Relaxed point defects in Ca5SbPd2 (I4/mcm)

Each is one defect in a periodic cell, named by the atoms that it adds and removes. Nearby atoms may have rearranged, and its site needn't be the most stable one. Unless it was free, the lattice is the bulk crystal's, which may come from another functional.

One interstitial H atom (Ca10HPd4Sb2), relaxed in r2SCAN with the lattice free:
17
Lattice="-7.8647 0 0 0 -7.8647 0 11.797 11.797 7.1455" pbc="T T T"
Pd -6.866 -4.944 0.011
Pd -0.976 -2.969 0.011
Ca 1.312 -2.656 1.944
Ca -1.289 2.608 1.944
Ca -2.658 -1.287 1.98
Ca 2.681 1.239 1.98
Sb 0.011 -0.024 3.558
H 3.944 -0.024 3.558
Sb 3.944 3.908 3.558
Ca 5.207 1.239 5.137
Ca 2.681 6.577 5.137
Ca 1.312 2.608 5.173
Ca 6.575 5.209 5.173
Pd 8.864 4.896 7.106
Ca 7.876 7.841 7.131
Pd 6.889 10.786 7.106
Ca 3.944 11.773 7.131
